Relaxed structures: Fm-3m BaF2(111) on P63/mmc Li3P(0001)

1 cell of BaF2(111) on 1 of Li3P(0001), with [1-10] along [11-20]; the film is strained by −3.0% and −3.0% in the plane and +2.8% along its normal. The learned potential PET-MAD placed the film on the substrate, for up to three pairs of terminations. DFT then relaxed up to 6 Å on each side of the interface, with the rest of the substrate held and the rest of the film rigid, and the same atoms of each slab alone.

The interface (6 Ba, 12 F, 18 Li and 6 P atoms), relaxed in r2SCAN+rVV10:
42
Lattice="4.221 0 0 -2.1105 3.6555 0 0 0 56" pbc="T T F"
Li 2.112 1.22 6.534
P -0.001 2.437 7.668
Li 4.221 0 7.781
Li 2.109 1.218 8.957
Li -0.002 2.437 10.193
Li 0 0 11.431
P 2.11 1.218 11.431
Li 0 2.437 12.682
Li 2.11 1.218 13.947
Li 0 0 15.198
P 0 2.437 15.198
Li 2.11 1.218 16.449
Li 0 2.437 17.714
Li 0 0 18.965
P 2.11 1.218 18.965
Li 0 2.437 20.216
Li 2.11 1.218 21.481
Li 4.218 0.003 22.729
P 0 2.439 22.722
Li 2.109 1.225 23.977
Li -0.002 2.443 25.215
Li -0.002 0.009 26.417
P 2.105 1.23 26.518
Li -0.006 2.452 27.63
F -0.008 2.453 29.427
Ba 2.102 1.235 30.281
F -0.009 0.017 31.252
F 2.101 1.238 32.972
Ba -0.01 0.019 33.944
F -0.01 2.457 34.909
F -0.01 0.02 36.645
Ba -0.01 2.457 37.603
F 2.101 1.239 38.56
F -0.01 2.457 40.297
Ba 2.101 1.238 41.254
F -0.01 0.02 42.212
F 2.101 1.238 43.948
Ba 4.209 0.019 44.916
F -0.009 2.459 45.888
F -0.01 0.017 47.589
Ba -0.011 2.454 48.566
F 2.102 1.238 49.48

The strained slab of Fm-3m BaF2(111) alone (6 Ba and 12 F atoms), relaxed in r2SCAN+rVV10:
18
Lattice="4.221 0 0 -2.1105 3.6555 0 0 0 33.6" pbc="T T F"
F -0.013 2.461 6.746
Ba 2.096 1.242 7.66
F -0.013 0.023 8.638
F 2.098 1.244 10.341
Ba -0.014 0.025 11.314
F -0.012 2.463 12.282
F -0.012 0.026 14.018
Ba -0.012 2.463 14.976
F 2.098 1.244 15.934
F -0.012 2.463 17.67
Ba 2.098 1.244 18.628
F -0.012 0.026 19.585
F 2.099 1.244 21.322
Ba -0.014 0.025 22.29
F -0.011 2.465 23.262
F -0.012 0.023 24.962
Ba -0.014 2.459 25.939
F 2.099 1.244 26.854
